Relaxed structures from a DFT study of a vacancy of Al in AlAs (F-43m)

They can include metastable forms and reference structures, such as a clean host or a free molecule. Learned potentials proposed many of the starting structures, and made any amorphous part.

A periodic cell (Al127As128, charge -1, net moment 2 μB), relaxed in HSE06:
255
Lattice="-11.3653 11.3653 11.3653 11.3653 -11.3653 11.3653 11.3653 11.3653 -11.3653" pbc="T T T"
As 9.939 9.939 -7.108
Al 8.52 8.52 -5.688
As 7.104 4.262 -4.264
As 4.261 7.105 -4.264
As 9.944 7.103 -4.265
As 7.103 9.945 -4.265
Al 5.672 2.845 -2.846
Al 11.365 2.843 -2.843
Al 2.844 5.673 -2.846
Al 8.523 5.683 -2.843
Al 14.208 5.683 -2.844
Al 5.683 8.524 -2.843
Al 11.365 8.525 -2.846
Al 2.842 11.365 -2.843
Al 8.524 11.366 -2.846
Al 5.683 14.209 -2.844
As 7.099 1.422 -1.422
As 12.786 1.422 -1.421
As 4.274 4.275 -1.421
As 9.945 4.264 -1.421
As 15.629 4.26 -1.425
As 1.422 7.1 -1.422
As 7.11 7.11 -1.421
As 12.786 7.105 -1.423
As 4.263 9.946 -1.421
As 9.947 9.947 -1.423
As 1.421 12.786 -1.421
As 7.104 12.787 -1.423
As 4.26 15.63 -1.425
As 1.299 1.299 -1.223
Al 2.804 2.805 -0.089
Al 5.671 -0.001 -0.001
Al 11.365 0 0.001
Al 17.058 0.001 -0.001
Al 8.52 2.841 -0.003
Al 14.207 2.845 0
Al -0.001 5.672 -0.001
Al 5.686 5.687 -0.003
Al 11.364 5.686 0.002
Al 2.841 8.521 -0.003
Al 8.528 8.528 0.002
Al -0.001 11.365 0.001
Al 5.686 11.365 0.002
Al 2.844 14.207 0
Al 0 17.059 -0.001
As 9.945 1.424 1.421
As 15.625 1.42 1.417
As 4.264 1.451 1.396
As 1.45 4.265 1.396
As 7.109 4.269 1.421
As 12.786 4.267 1.423
As 4.268 7.11 1.421
As 9.948 7.109 1.425
As 1.423 9.945 1.421
As 7.108 9.948 1.425
As 4.266 12.787 1.423
As 1.419 15.626 1.417
Al 2.85 0.037 2.813
Al 8.523 -0.001 2.839
Al 14.206 0.001 2.839
Al 19.879 -0.037 2.814
Al 5.682 2.843 2.831
Al 11.363 2.847 2.845
Al 17.049 2.84 2.833
Al 0.037 2.851 2.814
Al 2.843 5.683 2.831
Al 8.526 5.687 2.845
Al -0.001 8.524 2.839
Al 5.686 8.526 2.845
Al 2.846 11.364 2.845
Al 0 14.207 2.839
Al 2.84 17.049 2.833
Al -0.037 19.88 2.813
Al 14.202 5.691 2.85
Al 11.363 8.53 2.855
Al 8.529 11.363 2.855
Al 5.69 14.203 2.85
As 4.256 -1.414 4.247
As 18.473 1.414 4.247
As -1.415 4.257 4.247
As 1.414 18.474 4.247
As 7.1 -4.262 4.26
As 12.782 -4.27 4.269
As 9.945 -1.421 4.261
As 15.626 -1.424 4.257
As 1.425 1.426 4.257
As 7.104 1.424 4.257
As 12.785 1.421 4.261
As 4.265 4.265 4.257
As 9.948 4.27 4.269
As 15.629 4.262 4.26
As 1.423 7.105 4.257
As 7.107 7.107 4.266
As 12.787 7.112 4.276
As -1.422 9.945 4.261
As 4.27 9.948 4.269
As 9.947 9.948 4.278
As -4.271 12.782 4.269
As 1.421 12.785 4.261
As 7.112 12.787 4.276
As -1.424 15.626 4.257
As 4.261 15.629 4.26
Al 11.371 -5.701 5.701
Al 2.837 -2.837 5.668
Al 8.525 -2.844 5.681
Al 14.206 -2.843 5.681
Al -0.001 0 5.668
Al 5.682 0.002 5.675
Al 11.365 0 5.683
Al 17.048 -0.002 5.675
Al -2.838 2.837 5.668
Al 2.844 2.845 5.677
Al 8.523 2.843 5.681
Al 14.205 2.844 5.681
Al 0.002 5.682 5.675
Al 5.683 5.683 5.681
Al 11.358 5.701 5.701
Al -2.845 8.525 5.681
Al 2.843 8.524 5.681
Al 8.524 8.524 5.702
Al -5.702 11.372 5.701
Al -0.001 11.365 5.683
Al 5.701 11.359 5.701
Al -2.844 14.207 5.681
Al 2.844 14.205 5.682
Al -0.003 17.048 5.675
As 7.106 -7.106 7.106
As 12.777 -7.124 7.128
As 4.259 -4.259 7.094
As 9.944 -4.263 7.103
As 1.419 -1.419 7.095
As 7.101 -1.421 7.099
As 12.785 -1.421 7.103
As -1.42 1.419 7.095
As 4.261 1.42 7.1
As 9.944 1.421 7.103
As 15.629 1.421 7.099
As -4.26 4.259 7.094
As 1.42 4.262 7.1
As 7.103 4.261 7.102
As 12.785 4.263 7.102
As -7.107 7.106 7.106
As -1.422 7.102 7.099
As 4.26 7.103 7.102
As 9.952 7.124 7.128
As -4.263 9.945 7.102
As 1.421 9.945 7.103
As 7.123 9.953 7.128
As -7.125 12.778 7.128
As -1.422 12.786 7.103
As 4.262 12.785 7.103
As 1.42 15.629 7.099
Al 8.535 -5.693 8.527
Al 5.681 -2.843 8.521
Al 11.366 -2.846 8.526
Al 2.84 -0.001 8.519
Al 8.522 0 8.523
Al -0.001 2.84 8.519
Al 5.682 2.842 8.522
Al 11.363 2.846 8.526
Al -2.844 5.682 8.521
Al 2.841 5.682 8.522
Al 8.52 5.692 8.52
Al 14.194 5.693 8.527
Al -5.694 8.536 8.527
Al 0 8.523 8.523
Al 5.692 8.521 8.52
Al -2.846 11.367 8.526
Al 2.845 11.364 8.526
Al 5.693 14.195 8.527
Al 11.446 -8.611 8.613
Al 11.283 8.612 8.612
Al 8.611 11.284 8.612
Al -8.612 11.447 8.613
As 9.965 -7.112 9.928
As 7.104 -4.264 9.94
As 4.26 -1.421 9.943
As 9.943 -1.421 9.944
As 1.417 1.418 9.942
As 7.101 1.42 9.945
As -1.422 4.261 9.943
As 4.255 4.255 9.944
As 9.942 4.266 9.943
As -4.265 7.105 9.94
As 1.419 7.102 9.945
As 7.09 7.091 9.944
As 12.764 7.112 9.927
As -1.422 9.944 9.944
As 4.265 9.943 9.943
As -7.113 9.966 9.928
As 7.112 12.765 9.928
As 10.065 10.066 10.142
Al 8.524 -8.524 11.323
Al -8.525 8.524 11.323
Al 8.56 8.561 11.276
Al 5.681 -5.682 11.363
Al 2.839 -2.839 11.368
Al 8.52 -2.842 11.366
Al -0.001 0 11.369
Al 5.679 0.001 11.367
Al -2.84 2.839 11.368
Al 2.837 2.837 11.367
Al 8.523 2.845 11.363
Al -5.682 5.682 11.363
Al 0 5.679 11.367
Al 5.678 5.678 11.362
Al -2.842 8.52 11.366
Al 2.844 8.524 11.363
As 9.901 -9.901 12.817
As 7.107 -7.108 12.778
As 4.26 -4.261 12.788
As 9.945 -4.26 12.782
As 1.419 -1.42 12.791
As 7.098 -1.421 12.789
As -1.42 1.42 12.791
As 4.256 1.417 12.79
As 9.941 1.42 12.786
As -4.261 4.261 12.788
As 1.416 4.257 12.79
As 7.096 4.256 12.786
As -7.108 7.108 12.778
As -1.422 7.098 12.789
As 4.255 7.096 12.786
As 9.914 7.101 12.761
As -9.902 9.901 12.817
As -4.261 9.946 12.782
As 1.42 9.942 12.786
As 7.1 9.915 12.761
Al 8.525 -5.684 14.198
Al 5.674 -2.837 14.216
Al 2.835 0.002 14.22
Al 8.518 0.002 14.21
Al 0.001 2.836 14.22
Al 5.678 2.839 14.21
Al -2.838 5.675 14.216
Al 2.839 5.678 14.21
Al 8.522 5.683 14.196
Al -5.684 8.525 14.198
Al 0.001 8.518 14.21
Al 5.682 8.522 14.196
As 7.103 -4.264 15.625
As 4.252 -1.422 15.641
As 1.417 1.418 15.643
As -1.422 4.253 15.641
As 4.258 4.258 15.632
As 7.1 7.1 15.623
Al 5.678 -5.678 17.05
Al -5.679 5.678 17.05
Al 5.681 5.682 17.046
Al 2.818 -2.818 17.084
Al -0.001 0 17.087
Al -2.819 2.818 17.084
Al 2.84 2.841 17.067
As 1.409 -1.409 18.519
As -1.41 1.409 18.519

A periodic cell (Al127As128, charge +1), relaxed in DD-r2SCAN (12.1% exact exchange):
255
Lattice="-11.3351 11.3351 11.3351 11.3351 -11.3351 11.3351 11.3351 11.3351 -11.3351" pbc="T T T"
As 9.916 12.75 -9.918
Al 11.332 8.507 -8.503
As 12.751 7.091 -7.085
As 9.916 9.92 -7.084
Al 11.336 5.674 -5.672
Al 8.502 8.501 -5.67
Al 5.666 11.333 -5.668
Al 11.332 11.334 -5.666
Al 8.495 14.163 -5.664
As 4.251 7.084 -4.251
As 9.919 7.084 -4.252
As 7.085 9.917 -4.251
As 4.249 12.751 -4.25
As 9.914 12.751 -4.246
As 7.08 15.582 -4.246
As 4.249 18.416 -4.246
Al 17.01 2.842 -2.827
Al 2.841 5.666 -2.832
Al 8.506 5.663 -2.839
Al 14.176 5.669 -2.835
Al 5.675 8.493 -2.84
Al 11.339 8.5 -2.837
Al 8.502 11.327 -2.832
Al 5.662 14.164 -2.832
As 1.417 1.416 -1.416
As 12.753 1.416 -1.418
As 18.42 1.418 -1.416
As 4.252 4.244 -1.419
As 9.921 4.247 -1.421
As 15.586 4.252 -1.416
As 1.414 7.086 -1.41
As 7.089 7.079 -1.42
As 12.752 7.081 -1.421
As 4.254 9.914 -1.425
As 9.924 9.916 -1.419
As 7.083 12.755 -1.41
As 4.253 15.585 -1.41
Al 11.335 -0.002 0.001
Al 17.001 0.002 0.001
Al 2.835 2.829 0
Al 8.507 2.828 -0.003
Al 14.17 2.833 0.001
Al 0.001 5.661 0.005
Al 5.679 5.651 -0.01
Al 11.34 5.662 -0.003
Al 2.872 8.485 -0.005
Al 8.517 8.489 -0.01
Al 5.683 11.296 -0.005
Al 2.794 14.185 -0.005
As 1.414 -1.415 1.416
As 7.085 -1.415 1.417
As 12.752 -1.416 1.416
As 18.416 -1.415 1.417
As 4.252 1.415 1.416
As 9.92 1.415 1.417
As 15.584 1.416 1.416
As 1.416 4.244 1.418
As 7.089 4.243 1.415
As 12.753 4.248 1.417
As 18.416 4.248 1.416
As 4.259 7.061 1.413
As 9.926 7.079 1.415
As 15.583 7.083 1.417
As 1.331 9.833 1.359
As 7.107 9.909 1.413
As 4.335 12.837 1.359
As 1.407 15.609 1.413
Al 5.67 -2.828 2.836
Al 11.337 -2.831 2.835
Al 16.999 -2.831 2.833
Al 2.833 0 2.834
Al 8.503 0 2.834
Al 14.168 0 2.834
Al 19.833 0 2.834
Al -0.003 2.829 2.836
Al 5.67 2.829 2.832
Al 11.337 2.831 2.832
Al 16.999 2.831 2.835
Al -2.844 5.658 2.843
Al 2.833 5.653 2.834
Al 8.511 5.658 2.825
Al 14.168 5.665 2.834
Al 5.698 8.471 2.795
Al 11.34 8.499 2.832
Al 8.515 11.335 2.834
Al -0.031 14.2 2.795
Al 2.833 17.017 2.834
Al -0.031 8.471 2.873
Al 5.698 14.2 2.873
As 4.25 4.244 4.25
As 9.924 9.918 4.25
As 7.09 -4.243 4.253
As 12.753 -4.248 4.251
As 18.416 -4.247 4.252
As 4.252 -1.415 4.252
As 9.92 -1.415 4.251
As 15.584 -1.416 4.252
As 1.414 1.415 4.252
As 7.085 1.415 4.251
As 12.752 1.416 4.252
As 18.416 1.415 4.251
As -1.423 4.243 4.253
As 9.921 4.248 4.252
As 15.583 4.248 4.251
As 1.407 7.061 4.255
As 7.094 7.074 4.254
As 12.753 7.083 4.251
As 4.335 9.833 4.309
As -1.441 9.909 4.255
As 1.331 12.837 4.309
As 7.107 12.761 4.255
As -1.428 15.596 4.254
As 4.259 15.609 4.255
Al 5.679 -5.651 5.678
Al 11.34 -5.662 5.671
Al 2.835 -2.829 5.668
Al 8.507 -2.828 5.671
Al 14.17 -2.833 5.667
Al 5.669 0.001 5.669
Al 11.335 0.002 5.667
Al 2.831 2.829 5.668
Al 8.499 2.834 5.665
Al 14.166 2.833 5.667
Al -0.013 5.651 5.678
Al 5.665 5.661 5.663
Al 11.335 5.669 5.665
Al 16.996 5.662 5.671
Al -2.851 8.489 5.678
Al 2.794 8.485 5.673
Al 8.507 8.503 5.663
Al 14.167 8.499 5.669
Al -0.017 11.296 5.673
Al 5.683 11.375 5.673
Al -2.841 14.167 5.663
Al 2.873 14.185 5.673
As 7.089 -7.079 7.088
As 12.752 -7.081 7.089
As 4.252 -4.244 7.087
As 9.921 -4.247 7.089
As 1.417 -1.416 7.084
As 7.087 -1.416 7.089
As 12.753 -1.416 7.085
As 4.249 1.416 7.084
As 9.917 1.418 7.084
As 1.414 4.244 7.087
As 7.082 4.251 7.083
As 12.75 4.252 7.084
As -1.423 7.079 7.088
As 4.253 7.086 7.078
As 9.917 7.086 7.083
As -4.258 9.916 7.087
As 1.412 9.914 7.093
As 7.083 9.916 7.078
As -1.416 12.755 7.078
As 4.254 12.756 7.093
As -4.251 15.584 7.083
As 1.414 15.585 7.078
Al 11.339 -8.5 8.505
Al 8.506 -5.663 8.507
Al 5.668 -2.829 8.505
Al 11.339 -2.829 8.503
Al 2.833 0 8.502
Al 8.499 0.008 8.503
Al 14.168 0 8.497
Al -0.002 2.829 8.505
Al 5.662 2.835 8.498
Al 11.326 2.842 8.495
Al -2.839 5.663 8.507
Al 2.825 5.666 8.5
Al 8.496 5.672 8.496
Al 14.16 5.669 8.503
Al -5.673 8.5 8.505
Al -0.009 8.493 8.508
Al 5.662 8.506 8.5
Al 11.333 8.506 8.498
Al -8.502 11.335 8.502
Al -2.836 11.327 8.5
Al 2.833 11.335 8.506
Al 8.502 11.343 8.5
Al -5.667 14.164 8.498
Al 0.004 14.164 8.5
As 9.919 -7.084 9.92
As 7.084 -4.249 9.92
As 4.249 -1.416 9.919
As 9.919 -1.419 9.925
As 1.418 1.416 9.919
As 7.077 1.419 9.916
As 12.747 1.421 9.91
As -1.418 4.249 9.92
As 4.249 4.254 9.914
As 9.912 4.256 9.915
As -4.253 7.084 9.92
As 1.415 7.084 9.919
As 7.08 7.088 9.914
As 12.75 7.091 9.916
As -7.086 9.92 9.919
As -1.418 9.917 9.919
As 4.249 9.919 9.918
As 9.914 9.919 9.914
As -4.248 12.751 9.914
Al 11.332 -11.334 11.334
Al 8.502 -8.501 11.338
Al 5.667 -5.666 11.338
Al 2.835 -2.836 11.334
Al 8.494 -2.832 11.34
Al 0.004 -0.002 11.335
Al 5.662 0.002 11.335
Al 11.318 0.039 11.33
Al -2.828 2.832 11.34
Al 2.832 2.836 11.334
Al 8.484 2.846 11.325
Al -5.67 5.674 11.34
Al 0 5.666 11.338
Al 5.661 5.674 11.332
Al 11.322 5.684 11.325
Al -8.504 8.506 11.335
Al -2.836 8.501 11.338
Al 2.831 8.502 11.336
Al 8.495 8.507 11.332
Al -5.666 11.334 11.334
As 9.907 -4.261 12.749
As 9.894 1.426 12.748
As -4.241 4.261 12.749
As 7.076 4.256 12.75
As 9.912 7.092 12.75
As 1.418 -1.419 12.751
As 7.077 -1.417 12.753
As -1.411 1.417 12.753
As 4.248 1.419 12.751
As 1.418 4.252 12.752
As -7.085 7.091 12.753
As -1.414 7.088 12.751
As 4.248 7.087 12.752
Al 5.662 -2.837 14.171
Al 2.833 0 14.169
Al 8.486 0 14.169
Al 0.005 2.837 14.171
Al 5.662 2.837 14.167
Al -2.824 5.678 14.178
Al 2.833 5.67 14.169
Al 8.491 5.678 14.16
As 7.076 -4.256 15.588
As 4.248 -1.419 15.587
As 1.418 1.419 15.587
As 7.077 1.417 15.585
As -1.41 4.256 15.588
As 4.248 4.252 15.586
Al 0.004 0.002 17.003
Al 5.662 -0.002 17.003
Al -2.818 2.846 17.013
Al 2.835 2.836 17.004
Al 5.667 5.666 17
As 1.418 -1.416 18.419
As -1.411 1.419 18.422
As 4.249 1.416 18.419

A periodic cell (Al127As128, net moment 3 μB), relaxed in DD-r2SCAN (12.1% exact exchange):
255
Lattice="-11.3351 11.3351 11.3351 11.3351 -11.3351 11.3351 11.3351 11.3351 -11.3351" pbc="T T T"
Al 11.335 8.503 -8.501
Al 8.52 11.354 -8.487
As 7.083 7.083 -7.082
As 12.75 7.084 -7.085
As 9.914 9.913 -7.081
Al 5.664 5.666 -5.665
Al 11.334 5.668 -5.667
Al 8.498 8.499 -5.664
Al 5.664 11.332 -5.665
As 12.751 4.251 -4.251
As 7.079 4.25 -4.246
As 4.247 7.081 -4.246
As 9.916 7.083 -4.249
As 7.081 9.915 -4.248
As 9.914 12.749 -4.245
As 4.248 12.75 -4.249
Al 5.661 2.831 -2.827
Al 11.334 2.834 -2.833
Al 17.008 2.837 -2.828
Al 2.829 5.663 -2.827
Al 8.498 5.666 -2.831
Al 14.167 5.67 -2.836
Al 5.664 8.498 -2.831
Al 11.331 8.507 -2.839
Al 2.832 11.333 -2.831
Al 8.498 11.332 -2.831
Al 5.673 14.166 -2.839
Al 2.835 17.001 -2.836
As 12.751 1.417 -1.416
As 18.431 1.422 -1.405
As 4.238 4.246 -1.405
As 9.918 4.25 -1.416
As 15.583 4.253 -1.418
As 1.411 7.072 -1.405
As 7.08 7.081 -1.413
As 12.75 7.089 -1.421
As 4.247 9.914 -1.413
As 9.916 9.917 -1.415
As 1.416 12.752 -1.416
As 7.082 12.75 -1.415
As 4.255 15.585 -1.421
As 1.418 18.418 -1.418
Al 0.013 0.019 0.019
Al 17.008 0.004 0.004
Al 2.813 2.82 0.02
Al 8.5 2.833 0
Al 14.168 2.834 0
Al -0.014 5.648 0.02
Al 5.661 5.663 0.004
Al 11.334 5.67 -0.002
Al 2.829 8.495 0.005
Al 8.498 8.499 0.001
Al -0.001 11.335 0
Al 5.664 11.333 0.001
Al 2.835 14.169 -0.002
Al 0 17.003 0
As 12.751 -1.417 1.418
As 18.431 -1.405 1.422
As -1.397 1.437 1.437
As 4.256 1.414 1.414
As 9.918 1.416 1.416
As 15.585 1.418 1.418
As 1.395 4.229 1.439
As 7.084 4.25 1.418
As 12.751 4.252 1.416
As 18.413 4.254 1.414
As 4.238 7.072 1.422
As 9.918 7.084 1.418
As 1.415 9.918 1.418
As 7.079 9.913 1.418
As 4.25 12.752 1.418
As 9.916 12.751 1.418
As 1.417 15.585 1.416
As -1.416 18.42 1.418
As 1.42 21.248 1.414
Al 5.661 -2.828 2.831
Al 11.335 -2.834 2.834
Al 17.008 -2.828 2.837
Al 2.814 0.019 2.82
Al 8.5 0 2.834
Al 14.169 0 2.835
Al 5.665 2.834 2.834
Al 11.335 2.834 2.834
Al 17.004 2.834 2.834
Al -2.815 5.649 2.82
Al 2.813 5.648 2.848
Al 8.5 5.667 2.835
Al 14.168 5.667 2.833
Al -0.001 8.499 2.834
Al 5.661 8.495 2.837
Al 11.334 8.501 2.834
Al -2.834 11.335 2.833
Al 2.833 11.335 2.835
Al 8.499 11.333 2.834
Al -0.001 14.169 2.834
Al 5.667 14.169 2.834
Al -2.834 17.003 2.835
Al 2.833 17.003 2.834
As 7.079 -4.246 4.25
As 4.238 -1.405 4.246
As 1.397 1.436 4.231
As 7.084 1.418 4.25
As -1.397 4.231 4.231
As 15.585 4.25 4.25
As -4.24 7.073 4.246
As -1.416 9.918 4.25
As 12.751 -4.251 4.251
As 9.918 -1.417 4.251
As 15.583 -1.418 4.253
As 12.751 1.416 4.252
As 18.413 1.414 4.254
As 4.256 4.254 4.254
As 9.918 4.252 4.252
As 1.42 7.09 4.254
As 7.086 7.086 4.253
As 12.751 7.084 4.251
As 4.251 9.92 4.253
As 9.918 9.919 4.251
As -4.251 12.752 4.251
As 1.417 12.752 4.252
As 7.084 12.752 4.251
As -1.419 15.585 4.252
As 4.25 15.586 4.251
Al -0.015 0.019 5.649
Al -2.815 2.82 5.649
Al 2.814 2.848 5.649
Al 0.013 5.649 5.649
Al 5.664 -5.665 5.667
Al 11.334 -5.668 5.668
Al 2.829 -2.828 5.664
Al 8.498 -2.831 5.667
Al 14.167 -2.836 5.67
Al 5.661 0.004 5.664
Al 11.334 -0.002 5.67
Al 8.5 2.834 5.668
Al 14.168 2.833 5.668
Al -5.662 5.663 5.664
Al 5.669 5.67 5.67
Al 11.335 5.67 5.67
Al -2.83 8.495 5.664
Al 2.836 8.504 5.67
Al 8.502 8.504 5.67
Al -5.666 11.333 5.667
Al 0 11.335 5.668
Al 5.669 11.336 5.67
Al -2.837 14.169 5.67
Al 2.835 14.169 5.67
As 7.083 -7.082 7.083
As 12.75 -7.085 7.085
As 4.247 -4.246 7.081
As 9.916 -4.249 7.083
As 1.412 -1.405 7.073
As 7.08 -1.414 7.081
As 12.75 -1.422 7.089
As 4.238 1.422 7.073
As 9.918 1.417 7.084
As -4.239 4.246 7.073
As 1.42 4.254 7.09
As 7.086 4.253 7.086
As 12.751 4.25 7.084
As -7.081 7.081 7.081
As -1.413 7.073 7.073
As 4.253 7.087 7.088
As 9.919 7.089 7.089
As -4.248 9.914 7.081
As 1.418 9.92 7.086
As 7.087 9.922 7.089
As -7.084 12.75 7.083
As -1.417 12.752 7.084
As 4.255 12.753 7.089
Al 11.334 -8.501 8.504
Al 8.498 -5.665 8.499
Al 5.664 -2.831 8.499
Al 11.331 -2.84 8.508
Al 2.829 0.004 8.496
Al 8.498 0.001 8.499
Al -0.001 2.834 8.5
Al 5.661 2.837 8.496
Al 11.335 2.834 8.502
Al -2.83 5.663 8.496
Al 2.836 5.67 8.504
Al 8.502 5.67 8.504
Al -5.665 8.499 8.499
Al 0.003 8.496 8.496
Al 5.67 8.504 8.504
Al 11.338 8.507 8.507
Al -8.499 11.332 8.499
Al -2.833 11.333 8.499
Al 2.835 11.336 8.504
Al 8.505 11.339 8.507
As 9.914 -7.081 9.913
As 7.081 -4.248 9.916
As 4.247 -1.414 9.914
As 9.916 -1.415 9.917
As 1.415 1.418 9.918
As 7.079 1.418 9.914
As -1.416 4.25 9.918
As 4.251 4.253 9.92
As 9.918 4.251 9.919
As -4.248 7.081 9.914
As 1.418 7.086 9.92
As 7.087 7.089 9.922
As -7.082 9.915 9.916
As -1.416 9.914 9.914
As 4.254 9.922 9.922
As 9.922 9.93 9.93
As -4.249 12.75 9.917
Al 5.664 -5.665 11.333
Al 2.832 -2.831 11.333
Al 8.498 -2.831 11.333
Al -0.001 0 11.335
Al 5.664 0.001 11.333
Al -2.834 2.833 11.335
Al 2.833 2.834 11.335
Al 8.499 2.834 11.333
Al -5.666 5.666 11.333
Al 0 5.667 11.335
Al 5.669 5.67 11.337
Al -8.499 8.499 11.333
Al -2.833 8.499 11.333
Al 2.835 8.504 11.337
Al 8.505 8.507 11.34
Al -5.666 11.332 11.333
Al 0 11.333 11.333
Al 8.52 -8.487 11.354
As 9.914 -4.245 12.749
As 4.248 -4.249 12.75
As 1.416 -1.417 12.752
As 7.083 -1.415 12.75
As 4.25 1.417 12.752
As 9.916 1.417 12.751
As -4.251 4.25 12.752
As 1.417 4.252 12.753
As 7.084 4.251 12.753
As -7.084 7.083 12.75
As -1.417 7.084 12.752
As 4.255 7.089 12.753
As -4.25 9.917 12.75
Al 5.673 -2.84 14.166
Al 2.835 -0.002 14.169
Al -0.001 2.834 14.169
Al 5.667 2.834 14.169
Al -2.837 5.67 14.169
Al 2.835 5.67 14.169
As 4.255 -1.421 15.585
As 1.417 1.416 15.586
As -1.419 4.252 15.586
As 4.25 4.25 15.586
Al 2.835 -2.836 17.002
Al 0 0 17.003
Al -2.834 2.834 17.003
Al 2.833 2.833 17.003
As 1.418 -1.418 18.418
As -1.416 1.418 18.42
As 1.42 1.414 21.248
